Relaxed surfaces of Mg2ZnN2 (I4/mmm)

Miller indices refer to the conventional cell with roughly a = 3.1 Å, c = 12.0 Å. A slab's termination, or an adsorbate's site, needn't be the most stable one. Unless it was free, the lattice is the bulk crystal's, which may come from another functional.

A (110) slab (12 Mg, 12 N and 6 Zn atoms), relaxed in r2SCAN:
30
Lattice="4.4237 0 0 -2.2118 6.0663 0 0 0 25.3792" pbc="T T F"
Zn 0 0 6.954
N 0 1.818 7.149
N 2.212 4.249 7.149
Mg 2.212 2.148 7.23
Mg 0 3.919 7.23
Zn 2.212 0 9.346
N 2.212 1.832 9.379
Mg 0 2.062 9.385
Mg 2.212 4.004 9.385
N 0 4.234 9.379
Zn 0 0 11.594
N 0 1.823 11.587
Mg 2.212 2.091 11.582
Mg 0 3.975 11.582
N 2.212 4.243 11.587
Zn 2.212 0 13.786
N 2.212 1.823 13.792
Mg 0 2.091 13.797
Mg 2.212 3.975 13.797
N 0 4.243 13.792
Zn 0 0 16.033
N 0 1.832 16
Mg 2.212 2.062 15.994
Mg 0 4.004 15.994
N 2.212 4.234 16
Mg 0 2.148 18.149
Mg 2.212 3.919 18.149
N 2.212 1.818 18.23
N 0 4.249 18.23
Zn 2.212 0 18.425
